Relaxed point defects in Mg2SSe (P-6m2)

Each is one defect in a periodic cell, named by the atoms that it adds and removes. Nearby atoms may have rearranged, and its site needn't be the most stable one. Unless it was free, the lattice is the bulk crystal's, which may come from another functional.

One Se vacancy (Mg96S48Se47, charge +2), relaxed in r2SCAN+rVV10:
191
Lattice="14.9359 0 0 7.468 12.9349 0 0 0 18.8213" pbc="T T T"
S 3.733 2.153 0
S 7.468 2.156 0
S 11.207 2.155 0
S 14.942 2.153 0
S 5.603 5.385 0
S 9.337 5.389 0
S 13.072 5.386 0
S 16.805 5.384 0
S 7.473 8.624 0
S 11.202 8.624 0
S 14.937 8.621 0
S 18.675 8.621 0
S 9.339 11.86 0
S 13.067 11.858 0
S 16.806 11.859 0
S 20.544 11.858 0
Mg 0.004 0 1.511
Mg 3.737 0 1.511
Mg 1.87 3.233 1.511
Mg 5.603 3.233 1.517
Mg 9.338 3.237 1.517
Mg 13.072 3.232 1.517
Mg 3.736 6.467 1.511
Mg 7.475 6.465 1.517
Mg 11.201 6.465 1.517
Mg 14.94 6.467 1.511
Mg 5.604 9.701 1.512
Mg 9.338 9.702 1.518
Mg 13.073 9.701 1.511
Mg 16.806 9.701 1.515
Mg 14.938 12.934 1.511
Mg 18.673 12.933 1.512
S 9.338 1.086 3.04
S 7.469 4.31 3.047
S 11.208 4.31 3.047
S 5.611 7.541 3.04
S 9.339 7.548 3.047
S 13.065 7.541 3.04
S 16.807 7.545 3.032
S 14.939 10.78 3.032
S 18.675 10.78 3.033
S 1.87 1.078 3.052
S 5.597 1.084 3.051
S 13.08 1.084 3.051
S 3.74 4.302 3.051
S 14.937 4.302 3.052
S 7.481 10.782 3.052
S 11.197 10.782 3.051
Mg 0.006 0.001 4.531
Mg 3.736 0.002 4.531
Mg 7.494 0.011 4.538
Mg 11.182 0.011 4.538
Mg 1.87 3.231 4.531
Mg 3.759 6.482 4.538
Mg 14.917 6.481 4.538
Mg 5.603 9.674 4.538
Mg 13.074 9.674 4.538
Mg 16.806 9.701 4.547
Mg 5.607 3.235 4.561
Mg 9.337 3.242 4.561
Mg 13.068 3.235 4.562
Mg 7.478 6.463 4.561
Mg 11.197 6.462 4.561
Mg 9.339 9.697 4.562
Se 16.805 5.443 6.12
Se 13.118 11.828 6.12
Se 20.494 11.829 6.12
Se 3.703 2.136 6.248
Se 7.463 2.149 6.187
Se 11.211 2.149 6.187
Se 5.595 5.385 6.187
Se 9.337 5.388 6.185
Se 13.079 5.385 6.187
Se 7.47 8.631 6.187
Se 11.205 8.631 6.187
Se 14.943 8.625 6.173
Se 18.668 8.625 6.173
Se 16.806 11.852 6.173
Se 14.972 2.135 6.251
Se 9.338 11.895 6.252
Mg 16.805 3.436 7.663
Mg 11.381 12.833 7.663
Mg 22.232 12.832 7.664
Mg 5.615 3.24 7.785
Mg 9.337 3.238 7.788
Mg 13.059 3.24 7.786
Mg 7.475 6.464 7.788
Mg 11.201 6.464 7.788
Mg 14.937 6.486 7.78
Mg 18.673 6.487 7.78
Mg 9.338 9.686 7.786
Mg 13.089 9.689 7.78
Mg 16.806 9.701 7.788
Mg 20.524 9.689 7.78
Mg 14.956 12.925 7.78
Mg 18.655 12.925 7.78
Se 5.527 1.068 9.411
Se 9.338 1.083 9.411
Se 13.148 1.068 9.411
Se 3.69 4.25 9.411
Se 14.985 4.25 9.411
Se 7.46 4.306 9.411
Se 11.213 4.306 9.411
Se 5.608 7.541 9.411
Se 13.067 7.542 9.411
Se 16.805 7.533 9.411
Se 9.339 7.555 9.411
Se 7.501 10.848 9.411
Se 11.175 10.849 9.411
Se 14.929 10.784 9.411
Se 18.685 10.784 9.411
Mg 5.615 3.24 11.036
Mg 9.337 3.238 11.034
Mg 13.059 3.239 11.036
Mg 7.475 6.464 11.034
Mg 11.201 6.464 11.034
Mg 14.937 6.486 11.042
Mg 18.673 6.487 11.042
Mg 9.338 9.686 11.036
Mg 13.089 9.689 11.042
Mg 16.806 9.701 11.034
Mg 20.524 9.689 11.042
Mg 14.956 12.925 11.042
Mg 18.655 12.925 11.041
Mg 16.805 3.436 11.158
Mg 11.381 12.833 11.158
Mg 22.232 12.832 11.157
Se 3.703 2.136 12.573
Se 7.463 2.149 12.635
Se 11.211 2.149 12.634
Se 14.972 2.135 12.57
Se 5.595 5.385 12.634
Se 9.337 5.388 12.637
Se 13.079 5.384 12.634
Se 7.47 8.63 12.635
Se 11.205 8.631 12.634
Se 14.943 8.624 12.649
Se 18.668 8.625 12.648
Se 9.338 11.895 12.57
Se 16.806 11.852 12.648
Se 16.805 5.443 12.702
Se 13.118 11.828 12.702
Se 20.494 11.829 12.701
Mg 0.006 0.001 14.29
Mg 3.736 0.001 14.29
Mg 7.494 0.011 14.283
Mg 11.182 0.011 14.283
Mg 1.87 3.231 14.29
Mg 5.607 3.235 14.26
Mg 9.337 3.242 14.261
Mg 13.068 3.235 14.26
Mg 3.759 6.481 14.283
Mg 7.478 6.463 14.26
Mg 11.197 6.462 14.26
Mg 14.917 6.481 14.284
Mg 5.603 9.674 14.283
Mg 9.339 9.696 14.26
Mg 13.074 9.674 14.284
Mg 16.806 9.701 14.275
S 1.87 1.077 15.769
S 5.597 1.084 15.771
S 9.338 1.086 15.781
S 13.08 1.084 15.77
S 3.74 4.302 15.771
S 7.469 4.31 15.775
S 11.208 4.31 15.775
S 14.937 4.302 15.77
S 5.611 7.541 15.781
S 9.339 7.548 15.774
S 13.065 7.541 15.782
S 16.807 7.544 15.79
S 7.481 10.782 15.77
S 11.197 10.782 15.77
S 14.939 10.779 15.79
S 18.675 10.78 15.789
Mg 0.004 -0.001 17.311
Mg 3.737 0 17.311
Mg 1.87 3.233 17.311
Mg 5.603 3.233 17.304
Mg 9.338 3.237 17.304
Mg 13.072 3.232 17.304
Mg 3.736 6.467 17.31
Mg 7.475 6.465 17.304
Mg 11.201 6.465 17.305
Mg 14.94 6.467 17.31
Mg 5.604 9.701 17.31
Mg 9.338 9.701 17.304
Mg 13.073 9.701 17.31
Mg 16.806 9.701 17.307
Mg 14.938 12.934 17.31
Mg 18.673 12.933 17.31

One S vacancy (Mg96S47Se48, charge +2), relaxed in r2SCAN+rVV10:
191
Lattice="14.9359 0 0 7.468 12.9349 0 0 0 18.8213" pbc="T T T"
S 7.465 2.149 0.006
S 11.211 2.15 0.006
S 5.594 5.388 0.007
S 9.337 5.39 0.009
S 13.081 5.389 0.006
S 7.467 8.632 0.006
S 11.207 8.634 0.006
S 3.693 2.131 0.087
S 14.983 2.131 0.089
S 9.337 11.909 0.09
Mg 16.804 3.496 1.4
Mg 11.431 12.806 1.4
Mg 22.182 12.805 1.401
Mg 5.613 3.239 1.508
Mg 9.338 3.237 1.512
Mg 13.063 3.241 1.508
Mg 7.473 6.466 1.512
Mg 11.202 6.468 1.512
Mg 14.931 6.508 1.503
Mg 18.68 6.508 1.503
Mg 9.337 9.692 1.508
Mg 13.102 9.676 1.503
Mg 16.806 9.702 1.511
Mg 20.509 9.675 1.503
Mg 14.978 12.922 1.503
Mg 18.635 12.922 1.503
S 5.562 1.054 3.037
S 9.338 1.08 3.041
S 13.115 1.054 3.037
S 3.693 4.288 3.037
S 7.46 4.307 3.038
S 11.215 4.307 3.037
S 14.981 4.29 3.037
S 5.604 7.545 3.041
S 13.071 7.547 3.041
S 16.806 7.543 3.039
S 9.338 7.558 3.037
S 7.47 10.828 3.037
S 11.206 10.829 3.037
S 14.937 10.782 3.04
S 18.677 10.781 3.04
Mg 5.618 3.242 4.57
Mg 9.338 3.239 4.571
Mg 13.058 3.243 4.57
Mg 7.474 6.466 4.571
Mg 11.201 6.466 4.57
Mg 14.935 6.506 4.58
Mg 18.675 6.506 4.58
Mg 9.337 9.685 4.57
Mg 13.103 9.68 4.58
Mg 16.806 9.702 4.572
Mg 20.509 9.68 4.58
Mg 14.973 12.919 4.58
Mg 18.639 12.919 4.58
Mg 16.806 3.498 4.678
Mg 11.434 12.803 4.677
Mg 22.179 12.804 4.677
Se 3.699 2.135 6.076
Se 14.977 2.134 6.073
Se 9.338 11.902 6.072
Se 7.466 2.147 6.168
Se 11.21 2.148 6.169
Se 5.593 5.389 6.168
Se 9.337 5.39 6.17
Se 13.082 5.391 6.168
Se 16.805 5.463 6.246
Se 7.466 8.632 6.169
Se 11.21 8.633 6.168
Se 14.945 8.627 6.191
Se 18.667 8.627 6.19
Se 13.134 11.82 6.246
Se 20.48 11.822 6.246
Se 16.806 11.85 6.19
Mg 0.008 0.003 7.812
Mg 3.735 0.004 7.812
Mg 7.497 0.013 7.828
Mg 11.18 0.013 7.828
Mg 1.871 3.231 7.812
Mg 5.606 3.235 7.788
Mg 9.338 3.242 7.797
Mg 13.071 3.236 7.788
Mg 3.76 6.484 7.828
Mg 7.478 6.464 7.797
Mg 11.198 6.465 7.797
Mg 14.915 6.485 7.829
Mg 5.602 9.673 7.828
Mg 9.338 9.7 7.788
Mg 13.075 9.673 7.829
Mg 16.807 9.703 7.82
Se 1.871 1.079 9.389
Se 5.599 1.086 9.396
Se 9.339 1.091 9.418
Se 13.079 1.086 9.395
Se 3.74 4.305 9.395
Se 7.469 4.312 9.403
Se 11.208 4.312 9.403
Se 14.937 4.305 9.395
Se 5.615 7.54 9.418
Se 9.339 7.549 9.402
Se 13.062 7.541 9.419
Se 16.806 7.547 9.424
Se 7.48 10.782 9.395
Se 11.197 10.783 9.394
Se 14.94 10.78 9.424
Se 18.674 10.78 9.424
Mg 0.002 0 11.025
Mg 3.738 0 11.025
Mg 7.472 0.001 11.035
Mg 11.205 0.001 11.034
Mg 1.87 3.236 11.025
Mg 5.605 3.235 11.026
Mg 9.338 3.243 11.031
Mg 13.071 3.235 11.025
Mg 3.737 6.469 11.035
Mg 7.478 6.464 11.031
Mg 11.198 6.464 11.031
Mg 14.938 6.469 11.034
Mg 5.604 9.701 11.034
Mg 9.338 9.701 11.025
Mg 13.072 9.701 11.034
Mg 16.806 9.702 11.035
Se 3.733 2.154 12.633
Se 7.468 2.157 12.641
Se 11.207 2.157 12.641
Se 14.942 2.154 12.634
Se 5.603 5.387 12.641
Se 9.337 5.39 12.644
Se 13.071 5.387 12.641
Se 16.805 5.387 12.639
Se 7.472 8.625 12.641
Se 11.202 8.626 12.642
Se 14.937 8.623 12.641
Se 18.673 8.623 12.641
Se 9.337 11.861 12.634
Se 13.069 11.858 12.639
Se 16.805 11.859 12.641
Se 20.542 11.858 12.639
Mg 0 0 14.236
Mg 3.739 0 14.236
Mg 7.473 -0.001 14.243
Mg 1.87 3.237 14.236
Mg 5.602 3.233 14.248
Mg 13.073 3.234 14.248
Mg 3.736 6.471 14.243
Mg 11.203 6.468 14.25
Mg 14.939 6.471 14.243
Mg 5.601 9.701 14.243
Mg 9.337 9.704 14.248
Mg 13.075 9.701 14.243
Mg 16.806 9.702 14.245
Mg 18.671 12.933 14.243
Mg 9.338 3.236 14.25
Mg 7.472 6.468 14.25
S 1.87 1.079 15.779
S 5.597 1.086 15.788
S 9.338 1.087 15.781
S 13.081 1.086 15.789
S 3.739 4.303 15.789
S 7.468 4.311 15.782
S 11.208 4.312 15.782
S 14.937 4.303 15.788
S 5.611 7.542 15.781
S 13.065 7.543 15.78
S 16.806 7.547 15.767
S 9.338 7.55 15.782
S 7.481 10.784 15.789
S 11.195 10.785 15.789
S 14.939 10.781 15.767
S 18.674 10.781 15.768
Mg 0.014 0.007 17.257
Mg 3.726 0.009 17.257
Mg 7.492 0.01 17.272
Mg 11.185 0.01 17.272
Mg 1.87 3.222 17.257
Mg 5.61 3.238 17.294
Mg 9.338 3.246 17.292
Mg 13.066 3.239 17.294
Mg 3.755 6.482 17.271
Mg 7.48 6.463 17.292
Mg 11.195 6.463 17.292
Mg 14.921 6.482 17.271
Mg 5.602 9.68 17.272
Mg 9.337 9.695 17.294
Mg 13.075 9.68 17.271
Mg 16.806 9.702 17.274
S 16.805 5.456 18.766
S 14.944 8.627 18.81
S 18.667 8.627 18.81
S 13.128 11.825 18.766
S 20.484 11.825 18.767
S 16.806 11.852 18.81

One Mg vacancy (Mg95S48Se48, charge -2), relaxed in r2SCAN+rVV10:
191
Lattice="14.9359 0 0 7.468 12.9349 0 0 0 18.8213" pbc="T T T"
S 13.061 5.4 0.002
S 16.809 5.399 0.002
S 11.207 8.611 0.002
S 14.934 8.622 0.001
S 18.662 8.611 0.002
S 13.081 11.856 0.002
S 16.788 11.857 0.002
Mg 3.658 -0.001 1.522
Mg 7.467 0 1.521
Mg 11.276 0.001 1.522
Mg 1.83 3.167 1.521
Mg 5.589 3.227 1.522
Mg 9.346 3.227 1.522
Mg 13.106 3.168 1.522
Mg 3.734 6.466 1.521
Mg 7.467 6.481 1.522
Mg 11.201 6.467 1.521
Mg 14.935 6.453 1.52
Mg 13.056 9.707 1.52
Mg 16.813 9.708 1.52
Mg 5.637 9.766 1.523
Mg 9.295 9.766 1.522
S 5.614 1.078 3.041
S 9.322 1.078 3.041
S 3.741 4.323 3.041
S 7.468 4.312 3.042
S 11.195 4.323 3.042
S 5.594 7.534 3.041
S 9.34 7.534 3.042
S 13.071 7.547 3.046
S 16.8 7.547 3.046
S 14.935 10.776 3.046
S 1.963 1.133 3.086
S 12.972 1.134 3.087
S 14.936 4.318 3.052
S 7.467 10.668 3.087
S 11.207 10.776 3.052
S 18.663 10.776 3.052
Mg 0 0 4.156
Mg 3.72 0.032 4.561
Mg 7.467 0.008 4.556
Mg 11.214 0.033 4.561
Mg 1.889 3.205 4.561
Mg 5.597 3.231 4.559
Mg 9.338 3.232 4.559
Mg 13.047 3.206 4.561
Mg 3.741 6.463 4.556
Mg 7.467 6.471 4.559
Mg 11.194 6.463 4.556
Mg 14.935 6.455 4.56
Mg 5.635 9.696 4.561
Mg 9.299 9.696 4.561
Mg 13.058 9.707 4.56
Mg 16.812 9.707 4.56
Se 14.935 2.143 6.157
Se 3.754 2.167 6.22
Se 7.467 2.16 6.184
Se 11.18 2.168 6.221
Se 5.604 5.386 6.184
Se 9.33 5.387 6.184
Se 13.063 5.387 6.179
Se 16.807 5.387 6.18
Se 7.466 8.598 6.221
Se 11.197 8.619 6.18
Se 14.934 8.622 6.178
Se 18.672 8.619 6.179
Se 9.324 11.862 6.158
Se 13.069 11.861 6.18
Se 16.8 11.861 6.179
Se 20.544 11.861 6.16
Mg -0.001 -0.001 7.711
Mg 7.467 0.002 7.789
Mg 5.601 3.234 7.801
Mg 9.334 3.234 7.801
Mg 13.088 3.222 7.78
Mg 16.783 3.222 7.78
Mg 3.735 6.466 7.789
Mg 7.467 6.467 7.801
Mg 11.199 6.466 7.789
Mg 14.935 6.464 7.785
Mg 9.334 9.723 7.78
Mg 13.065 9.702 7.785
Mg 16.804 9.702 7.785
Mg 20.535 9.723 7.78
Mg 11.182 12.923 7.78
Mg 18.688 12.923 7.78
Se 1.861 1.074 9.411
Se 5.6 1.074 9.416
Se 9.336 1.074 9.416
Se 13.074 1.074 9.411
Se 3.73 4.313 9.416
Se 7.468 4.312 9.419
Se 11.206 4.313 9.416
Se 14.936 4.312 9.414
Se 5.597 7.549 9.416
Se 9.338 7.549 9.416
Se 13.071 7.547 9.408
Se 16.8 7.546 9.408
Se 7.467 10.786 9.411
Se 11.202 10.778 9.414
Se 14.936 10.776 9.408
Se 18.668 10.779 9.415
Mg -0.001 0 11.04
Mg 7.467 0 11.027
Mg 1.861 3.225 11.029
Mg 5.596 3.231 11.029
Mg 9.338 3.231 11.029
Mg 13.075 3.226 11.03
Mg 3.734 6.467 11.027
Mg 7.467 6.472 11.029
Mg 11.201 6.467 11.027
Mg 14.935 6.464 11.027
Mg 9.33 9.71 11.03
Mg 13.065 9.702 11.027
Mg 16.805 9.702 11.027
Mg 20.539 9.71 11.03
Mg 11.192 12.933 11.03
Mg 18.679 12.933 11.03
Se 3.736 2.156 12.639
Se 7.467 2.157 12.645
Se 11.199 2.157 12.639
Se 5.601 5.388 12.646
Se 9.332 5.388 12.646
Se 13.065 5.386 12.638
Se 16.805 5.386 12.638
Se 7.466 8.62 12.639
Se 11.197 8.621 12.638
Se 14.934 8.622 12.638
Se 18.672 8.621 12.638
Se 13.067 11.86 12.638
Se 16.802 11.86 12.638
Se 14.935 2.147 12.654
Se 9.327 11.861 12.654
Se 20.542 11.86 12.654
Mg 3.72 0.009 14.269
Mg 11.215 0.01 14.269
Mg 1.868 3.216 14.269
Mg 5.599 3.233 14.264
Mg 9.336 3.233 14.264
Mg 13.067 3.216 14.269
Mg 7.467 6.469 14.264
Mg 11.202 6.468 14.262
Mg 14.936 6.464 14.255
Mg 18.668 6.468 14.262
Mg 5.615 9.708 14.269
Mg 9.319 9.708 14.269
Mg 13.066 9.702 14.255
Mg 16.804 9.702 14.255
Mg 14.935 12.933 14.262
Mg 0 0 14.394
S 14.936 4.34 15.743
S 11.226 10.765 15.743
S 18.645 10.766 15.743
S 1.88 1.085 15.793
S 5.606 1.074 15.778
S 9.33 1.074 15.777
S 13.056 1.085 15.794
S 3.733 4.318 15.777
S 7.468 4.312 15.778
S 11.203 4.318 15.777
S 5.595 7.544 15.777
S 9.34 7.544 15.778
S 13.073 7.548 15.775
S 16.799 7.548 15.775
S 7.467 10.766 15.795
S 14.936 10.774 15.775
Mg 5.591 3.228 17.307
Mg 9.344 3.228 17.307
Mg 13.101 3.24 17.309
Mg 16.771 3.239 17.309
Mg 7.467 6.478 17.307
Mg 11.208 6.471 17.311
Mg 14.936 6.464 17.308
Mg 18.663 6.471 17.311
Mg 9.356 9.724 17.309
Mg 13.066 9.702 17.308
Mg 16.804 9.702 17.308
Mg 20.513 9.725 17.31
Mg 11.192 12.903 17.309
Mg 14.935 12.927 17.311
Mg 18.679 12.904 17.309
Mg 7.467 12.933 17.728
S 3.74 2.158 18.812
S 7.467 2.159 18.817
S 11.194 2.159 18.812
S 14.935 2.267 18.775
S 5.603 5.387 18.817
S 9.331 5.387 18.817
S 7.466 8.615 18.812
S 9.431 11.8 18.776
S 20.439 11.801 18.776
